Relaxed structures from a DFT study of interstitial Ni at the As core of the 30° Shockley partial in GaAs (F-43m)

They can include metastable forms and reference structures, such as a clean host or a free molecule. Learned potentials proposed many of the starting structures, and made any amorphous part.

The defect in the dipole's cell (As288Ga288Ni, charge -2), relaxed in r2SCAN:
577
Lattice="21.4436 -19.6645 0.9696 20.3312 19.6645 -0.8532 0 0 16.0337" pbc="T T T"
As 12.498 9.414 -0.362
Ga 28.729 10.253 -0.29
As 17.191 6.13 -0.187
As 24.154 6.129 -0.154
Ga 19.51 6.942 -0.153
Ga 26.46 6.951 -0.207
As 19.49 9.396 -0.165
As 26.432 9.402 -0.211
Ga 14.829 10.22 -0.235
Ga 21.806 10.214 -0.159
As 14.857 12.68 -0.206
Ga 24.127 13.495 -0.154
Ga 17.244 3.675 -0.122
Ga 24.218 3.677 -0.1
As 21.814 12.667 -0.123
Ga 17.189 13.491 -0.132
As 24.162 15.942 -0.076
Ga 15.108 0.407 0.04
Ga 22.027 0.403 0.041
As 17.252 15.945 -0.045
Ga 19.585 16.778 -0.017
As 12.825 -0.432 0.098
Ga 26.861 -2.856 0.234
Ga 8.996 -0.231 0.225
Ga 12.942 -2.881 0.268
Ga 10.696 -6.177 0.446
As 10.668 -3.74 0.418
As 31.642 -3.583 0.393
Ga 31.623 -6.066 0.493
As 8.388 -6.977 0.592
Ga 6.123 -2.824 0.725
As 6.281 -0.363 0.763
Ga 33.999 -2.806 0.86
Ga 4.002 0.433 0.949
As 41.211 -0.424 1.11
Ga 38.929 0.411 1.167
As 4.253 2.887 1.207
Ga 6.635 3.679 1.231
As 34.159 -0.364 1.279
As 6.644 6.145 1.377
Ga 34.491 3.747 1.504
As 34.531 6.189 1.532
Ga 8.985 6.928 1.547
Ga 11.328 10.255 1.615
As 11.399 2.815 1.675
As 32.19 2.998 1.673
As 13.683 6.128 1.719
Ga 29.911 7.008 1.668
As 29.892 9.447 1.688
Ga 13.718 3.666 1.794
Ga 27.68 3.686 1.847
As 27.624 6.142 1.788
Ga 16.009 6.942 1.803
As 16 9.401 1.782
As 22.963 9.392 1.842
Ga 18.325 10.215 1.837
Ga 25.273 10.212 1.804
As 25.264 12.659 1.837
As 18.429 2.857 1.904
As 25.383 2.86 1.907
Ga 20.74 3.672 1.916
As 20.679 6.125 1.859
Ga 22.991 6.941 1.851
As 18.343 12.671 1.874
Ga 20.665 13.493 1.892
As 23.221 -0.418 2.043
As 30.041 -0.406 1.95
Ga 18.556 0.407 2.048
Ga 25.52 0.407 2.005
As 20.717 15.947 1.978
Ga 23.039 16.783 1.952
As 16.256 -0.414 2.079
Ga 11.759 0.419 2.138
As 18.733 -16.789 2.21
Ga 21.051 -15.964 2.177
As 21.046 -3.686 2.183
Ga 16.393 -2.864 2.2
Ga 23.356 -2.869 2.188
As 21.114 -13.506 2.253
Ga 16.504 -12.669 2.309
Ga 23.439 -12.69 2.263
As 16.507 -10.219 2.328
As 23.455 -10.23 2.291
Ga 18.817 -9.407 2.287
Ga 25.781 -9.416 2.336
As 18.793 -6.954 2.266
As 25.77 -6.957 2.306
Ga 14.15 -6.144 2.334
Ga 21.105 -6.139 2.253
As 14.099 -3.693 2.275
As 28.052 -3.677 2.282
Ga 30.372 -2.819 2.318
Ga 11.871 -9.409 2.443
Ga 28.095 -6.135 2.377
Ga 32.168 0.657 2.373
As 30.452 -10.256 2.484
As 11.847 -6.961 2.452
As 32.793 -6.931 2.534
Ga 9.537 -3.01 2.483
As 9.557 -0.565 2.515
Ga 7.234 -6.183 2.621
As 7.229 -3.746 2.685
Ga 35.135 -6.148 2.756
As 35.189 -3.69 2.843
Ga 37.547 -2.89 2.938
Ga 7.312 0.423 2.922
As 2.863 -0.417 2.961
Ga 0.573 0.414 3.028
As 37.783 -0.437 3.151
Ga 35.503 0.365 3.246
As 7.756 2.846 3.298
As 35.618 2.853 3.457
Ga 33.38 7 3.549
Ga 10.142 3.567 3.615
As 10.154 6.064 3.593
As 12.491 9.402 3.648
Ga 31.085 3.853 3.686
As 31.052 6.267 3.675
Ga 12.481 6.923 3.697
Ga 28.739 10.23 3.718
As 14.928 2.849 3.839
As 28.842 2.866 3.838
As 17.189 6.126 3.823
Ga 26.466 6.953 3.799
As 19.489 9.394 3.843
As 26.434 9.402 3.797
Ga 14.822 10.218 3.774
As 14.846 12.682 3.805
As 21.917 2.855 3.929
Ga 17.247 3.671 3.89
Ga 24.218 3.674 3.905
As 24.16 6.127 3.852
Ga 19.509 6.94 3.856
Ga 21.807 10.213 3.851
As 21.815 12.667 3.887
Ga 17.179 13.489 3.881
Ga 24.129 13.489 3.861
As 24.166 15.943 3.938
As 19.76 -0.416 4.047
Ga 22.055 0.404 4.032
Ga 28.914 0.384 3.975
As 17.235 15.945 3.975
Ga 19.567 16.777 3.996
As 26.63 -0.42 4.052
Ga 15.104 0.404 4.093
As 22.194 -16.786 4.176
Ga 17.582 -15.967 4.23
Ga 24.533 -15.962 4.179
As 17.575 -3.689 4.199
As 24.534 -3.692 4.215
Ga 19.875 -2.868 4.174
Ga 26.85 -2.864 4.25
As 12.81 -0.436 4.209
As 17.646 -13.507 4.295
As 24.593 -13.502 4.273
Ga 19.959 -12.689 4.263
Ga 26.928 -12.689 4.337
As 19.972 -10.231 4.288
Ga 15.351 -9.408 4.34
Ga 22.29 -9.415 4.29
As 15.327 -6.961 4.321
As 22.271 -6.959 4.267
Ga 17.631 -6.141 4.268
Ga 24.59 -6.146 4.294
Ga 12.949 -2.889 4.291
As 13.047 -10.227 4.416
As 26.952 -10.223 4.357
As 29.298 -6.933 4.409
As 31.657 -3.582 4.398
Ga 29.287 -9.409 4.46
Ga 10.693 -6.172 4.49
Ga 31.628 -6.066 4.499
As 10.665 -3.719 4.518
As 8.391 -6.993 4.605
Ga 6.152 -2.906 4.747
Ga 34.037 -2.844 4.853
Ga 32.25 0.654 4.856
As 6.295 -0.446 4.954
Ga 4.014 0.416 4.992
As 41.16 -0.422 5.126
Ga 38.872 0.413 5.201
As 4.236 2.876 5.222
As 34.369 -0.43 5.274
Ga 6.591 3.684 5.295
As 6.639 6.146 5.388
Ga 34.512 3.752 5.478
As 34.538 6.191 5.53
As 32.227 2.978 5.635
Ga 8.985 6.922 5.561
Ga 11.325 10.252 5.624
As 11.379 2.776 5.711
As 13.673 6.106 5.731
Ga 29.906 7.008 5.708
As 29.894 9.441 5.713
Ga 13.715 3.638 5.809
Ga 27.671 3.687 5.825
As 27.619 6.141 5.797
Ga 16.002 6.931 5.811
As 15.994 9.392 5.789
Ga 18.321 10.206 5.844
Ga 25.273 10.203 5.814
As 30.24 -0.349 5.946
As 18.442 2.857 5.911
As 25.376 2.858 5.916
Ga 20.749 3.673 5.923
As 20.683 6.125 5.866
Ga 22.995 6.939 5.856
As 22.962 9.39 5.85
As 25.261 12.649 5.852
As 18.34 12.663 5.879
Ga 20.661 13.486 5.9
Ga 18.614 0.408 6.04
Ga 25.485 0.405 6.04
As 20.71 15.941 5.981
Ga 23.028 16.778 5.965
As 16.335 -0.426 6.064
As 23.198 -0.421 6.063
As 18.719 -16.788 6.222
Ga 21.041 -15.962 6.19
As 21.045 -3.688 6.192
Ga 16.421 -2.878 6.201
Ga 23.353 -2.872 6.197
Ga 11.619 0.367 6.243
As 21.108 -13.503 6.263
Ga 16.509 -12.669 6.312
Ga 23.432 -12.685 6.276
As 16.51 -10.221 6.335
As 23.455 -10.225 6.3
Ga 18.818 -9.408 6.295
Ga 25.782 -9.41 6.35
As 18.794 -6.956 6.274
As 25.776 -6.948 6.316
Ga 14.171 -6.167 6.335
Ga 21.104 -6.141 6.262
As 14.134 -3.718 6.272
As 28.074 -3.658 6.287
Ga 30.399 -2.782 6.317
Ga 11.887 -9.459 6.437
As 11.883 -7.027 6.435
Ga 28.105 -6.121 6.384
As 30.449 -10.262 6.492
As 32.787 -6.934 6.545
Ga 7.237 -6.21 6.637
Ga 9.528 -3.009 6.609
As 7.228 -3.776 6.727
Ga 35.127 -6.148 6.775
As 35.171 -3.689 6.877
Ga 37.522 -2.878 6.957
As 2.825 -0.421 6.959
Ga 0.552 0.419 7.016
Ga 7.342 0.423 7.015
As 37.695 -0.417 7.196
As 9.522 -0.623 7.25
Ga 35.404 0.446 7.33
As 7.751 2.849 7.321
As 35.598 2.905 7.478
Ga 10.146 3.584 7.641
As 10.152 6.072 7.608
Ga 33.382 6.975 7.559
Ga 31.085 3.729 7.674
As 31.072 6.179 7.675
Ga 12.482 6.924 7.707
As 12.491 9.402 7.655
Ga 28.729 10.229 7.73
As 14.948 2.847 7.846
As 28.812 2.886 7.838
As 17.194 6.13 7.83
Ga 26.46 6.942 7.81
As 26.431 9.391 7.808
Ga 14.824 10.211 7.782
As 14.85 12.673 7.81
Ga 28.997 0.442 7.91
As 21.919 2.854 7.941
Ga 17.259 3.677 7.894
Ga 24.22 3.675 7.916
As 24.155 6.126 7.863
Ga 19.513 6.942 7.863
As 19.489 9.395 7.852
Ga 21.806 10.211 7.86
As 21.808 12.663 7.897
Ga 17.182 13.485 7.885
Ga 24.121 13.483 7.872
As 26.697 -0.408 8.03
As 17.241 15.94 7.971
As 24.142 15.932 7.95
Ga 19.57 16.776 8.002
As 12.966 -0.465 8.131
As 19.758 -0.418 8.069
Ga 15.211 0.406 8.056
Ga 22.046 0.402 8.054
As 22.188 -16.784 8.185
Ga 17.58 -15.959 8.247
Ga 24.526 -15.962 8.206
As 17.582 -3.695 8.213
As 24.54 -3.683 8.223
Ga 19.879 -2.87 8.185
As 17.641 -13.501 8.308
As 24.589 -13.502 8.282
Ga 19.955 -12.685 8.276
As 19.971 -10.227 8.299
Ga 22.289 -9.411 8.301
As 15.331 -6.973 8.335
As 22.273 -6.954 8.276
Ga 17.632 -6.147 8.279
Ga 24.593 -6.138 8.302
Ga 12.989 -2.925 8.285
Ga 26.859 -2.856 8.251
Ga 26.926 -12.701 8.361
As 13.046 -10.25 8.431
As 26.951 -10.232 8.369
Ga 15.349 -9.422 8.35
As 29.293 -6.937 8.418
As 31.641 -3.584 8.41
Ga 29.284 -9.414 8.471
Ga 10.737 -6.307 8.471
Ga 31.621 -6.067 8.51
As 10.76 -3.901 8.474
As 8.398 -7.007 8.617
Ga 6.111 -2.895 8.757
Ga 33.997 -2.806 8.877
As 6.153 -0.433 8.947
Ga 3.909 0.427 9.009
As 41.178 -0.425 9.123
Ga 38.905 0.413 9.178
As 4.226 2.875 9.242
As 34.16 -0.363 9.296
Ga 6.602 3.657 9.345
As 6.639 6.127 9.409
Ga 34.49 3.747 9.524
As 34.529 6.188 9.555
Ga 8.982 6.918 9.582
Ga 11.324 10.251 9.633
As 11.425 2.796 9.705
As 32.189 2.997 9.691
As 13.686 6.124 9.737
Ga 29.91 6.998 9.687
As 29.896 9.433 9.709
As 9.564 -0.63 9.828
Ga 13.737 3.662 9.812
As 27.623 6.136 9.806
Ga 16.011 6.941 9.819
As 15.998 9.4 9.799
Ga 25.275 10.212 9.821
As 18.44 2.859 9.921
As 25.382 2.858 9.926
Ga 20.747 3.675 9.932
Ga 27.679 3.682 9.865
As 20.683 6.127 9.875
Ga 22.995 6.943 9.868
As 22.965 9.394 9.859
Ga 18.323 10.212 9.854
As 18.337 12.668 9.891
As 25.27 12.659 9.856
Ga 20.657 13.488 9.912
As 30.04 -0.406 9.969
Ga 25.52 0.405 10.026
As 20.701 15.94 9.994
Ga 23.017 16.778 9.98
As 16.33 -0.422 10.088
As 23.222 -0.417 10.066
Ga 11.765 0.371 10.073
Ga 18.607 0.409 10.063
As 18.725 -16.788 10.228
Ga 21.042 -15.959 10.204
As 21.047 -3.685 10.205
Ga 16.427 -2.875 10.212
Ga 23.357 -2.869 10.207
As 21.108 -13.502 10.272
Ga 16.503 -12.671 10.329
Ga 23.432 -12.688 10.291
As 23.452 -10.228 10.31
Ga 18.816 -9.407 10.307
As 18.794 -6.955 10.288
As 25.767 -6.956 10.324
Ga 14.173 -6.171 10.347
Ga 21.105 -6.139 10.273
As 14.145 -3.722 10.288
As 28.05 -3.677 10.299
Ga 30.371 -2.819 10.336
As 16.506 -10.221 10.35
Ga 25.778 -9.415 10.359
Ga 28.093 -6.134 10.394
Ga 9.571 -3.024 10.419
Ga 32.168 0.657 10.392
As 30.448 -10.264 10.502
Ga 11.892 -9.472 10.46
As 11.892 -7.047 10.467
As 32.79 -6.935 10.55
Ga 7.244 -6.182 10.639
As 7.254 -3.748 10.711
Ga 35.132 -6.151 10.773
As 35.186 -3.692 10.86
Ga 7.466 0.338 10.924
Ga 37.542 -2.89 10.957
As 2.782 -0.428 10.988
Ga 0.52 0.419 11.045
As 37.779 -0.437 11.172
Ga 35.501 0.365 11.266
As 7.804 2.788 11.332
As 35.615 2.854 11.479
Ga 10.17 3.565 11.647
As 10.162 6.063 11.614
Ga 33.382 6.997 11.581
Ga 31.084 3.852 11.706
As 31.052 6.266 11.697
Ga 12.484 6.927 11.714
As 12.493 9.406 11.664
Ga 28.737 10.234 11.734
As 17.194 6.13 11.839
Ga 26.465 6.954 11.816
As 26.434 9.402 11.814
Ga 14.823 10.22 11.791
As 14.846 12.684 11.821
As 14.938 2.854 11.856
As 21.916 2.856 11.949
As 28.842 2.865 11.858
Ga 17.252 3.676 11.903
Ga 24.218 3.674 11.924
As 24.16 6.128 11.87
Ga 19.513 6.943 11.872
As 19.492 9.396 11.86
Ga 21.808 10.216 11.867
As 21.817 12.668 11.902
Ga 17.178 13.49 11.899
Ga 24.129 13.5 11.876
As 24.176 15.948 11.946
Ga 28.913 0.384 11.995
As 17.233 15.945 11.992
Ga 19.564 16.777 12.016
As 12.867 -0.445 12.117
As 19.761 -0.414 12.083
As 26.629 -0.419 12.073
Ga 15.135 0.406 12.052
Ga 22.055 0.405 12.06
As 22.187 -16.784 12.197
Ga 24.532 -15.965 12.232
As 17.577 -3.687 12.23
As 24.532 -3.69 12.236
Ga 19.877 -2.866 12.198
Ga 17.578 -15.965 12.251
As 17.642 -13.506 12.317
As 24.591 -13.503 12.294
Ga 19.955 -12.687 12.286
As 19.97 -10.228 12.309
Ga 22.287 -9.413 12.31
As 22.269 -6.957 12.287
Ga 17.631 -6.139 12.292
Ga 24.588 -6.143 12.313
Ga 12.964 -2.898 12.27
Ga 26.849 -2.864 12.269
Ga 26.931 -12.7 12.379
As 26.953 -10.23 12.374
Ga 15.35 -9.408 12.365
As 15.328 -6.96 12.353
As 29.297 -6.933 12.424
As 10.706 -3.787 12.429
As 31.657 -3.582 12.414
As 13.049 -10.233 12.458
Ga 29.285 -9.409 12.479
Ga 10.711 -6.216 12.453
Ga 31.627 -6.066 12.516
As 8.396 -6.992 12.62
Ga 6.147 -2.829 12.748
Ga 34.037 -2.845 12.871
Ga 32.252 0.653 12.876
As 6.33 -0.398 12.991
Ga 4.05 0.392 12.953
As 41.151 -0.423 13.158
Ga 38.867 0.412 13.226
As 4.262 2.856 13.238
As 34.371 -0.431 13.295
Ga 6.65 3.602 13.371
As 6.652 6.104 13.404
Ga 34.511 3.754 13.502
As 34.538 6.193 13.56
Ga 8.98 6.923 13.58
Ga 11.326 10.255 13.64
As 11.404 2.794 13.729
As 32.227 2.978 13.655
As 13.684 6.125 13.745
Ga 29.905 7.017 13.727
As 29.892 9.452 13.731
As 9.4 -0.559 13.83
Ga 13.712 3.66 13.82
Ga 27.671 3.69 13.844
As 27.619 6.145 13.815
Ga 16.009 6.942 13.826
As 16.001 9.401 13.805
Ga 25.276 10.217 13.829
As 18.435 2.86 13.93
As 25.376 2.86 13.934
Ga 20.744 3.674 13.942
As 20.683 6.127 13.884
Ga 22.994 6.943 13.874
As 22.966 9.395 13.866
Ga 18.326 10.213 13.86
As 18.345 12.668 13.896
As 25.272 12.663 13.861
Ga 20.666 13.492 13.915
As 30.241 -0.349 13.963
As 20.721 15.945 13.995
Ga 23.041 16.788 13.973
As 16.285 -0.414 14.086
As 23.194 -0.42 14.089
Ga 11.626 0.342 14.077
Ga 18.578 0.409 14.066
Ga 25.483 0.406 14.062
As 18.717 -16.788 14.24
Ga 21.039 -15.963 14.211
As 21.041 -3.686 14.217
Ga 16.4 -2.866 14.22
Ga 23.351 -2.871 14.219
As 21.108 -13.504 14.282
Ga 16.508 -12.665 14.335
Ga 23.434 -12.685 14.297
As 23.456 -10.225 14.317
Ga 18.816 -9.404 14.318
As 18.79 -6.952 14.3
As 25.777 -6.948 14.331
Ga 21.101 -6.139 14.284
As 14.108 -3.694 14.294
As 28.075 -3.658 14.304
Ga 30.4 -2.782 14.334
As 16.507 -10.216 14.361
Ga 25.783 -9.409 14.364
Ga 14.155 -6.145 14.356
Ga 28.106 -6.121 14.4
Ga 9.543 -2.917 14.421
As 30.451 -10.26 14.505
Ga 11.877 -9.423 14.469
As 11.86 -6.983 14.464
As 32.789 -6.931 14.561
Ga 7.239 -6.156 14.644
As 7.246 -3.727 14.718
Ga 35.129 -6.146 14.793
As 35.174 -3.687 14.895
Ni 7.418 0.398 14.883
Ga 37.526 -2.878 14.977
As 2.863 -0.415 14.955
Ga 0.585 0.414 15.031
As 37.701 -0.418 15.223
Ga 35.41 0.444 15.352
As 7.782 2.69 15.352
As 35.601 2.901 15.497
Ga 10.073 3.598 15.614
As 10.167 6.087 15.616
Ga 33.375 6.996 15.583
Ga 31.085 3.734 15.691
As 31.071 6.186 15.693
Ga 12.486 6.938 15.719
Ga 28.998 0.444 15.927
As 14.93 2.855 15.861
As 28.813 2.889 15.855
As 26.699 -0.407 16.047
As 21.914 2.855 15.959
As 19.729 -0.415 16.093
As 22.2 -16.787 16.195
Ga 24.542 -15.969 16.204
As 17.56 -3.684 16.235
As 24.542 -3.683 16.24
Ga 19.863 -2.866 16.206
Ga 17.582 -15.961 16.265
As 17.644 -13.502 16.326
As 24.598 -13.505 16.294
Ga 19.958 -12.686 16.293
As 19.974 -10.228 16.316
Ga 22.292 -9.411 16.317
As 22.275 -6.955 16.293
Ga 17.62 -6.136 16.3
Ga 24.595 -6.139 16.318
Ga 26.938 -12.699 16.356
As 26.954 -10.23 16.378
Ga 15.341 -9.405 16.371
As 15.314 -6.954 16.357
As 29.296 -6.935 16.434
As 13.034 -10.221 16.46
Ga 29.287 -9.412 16.483
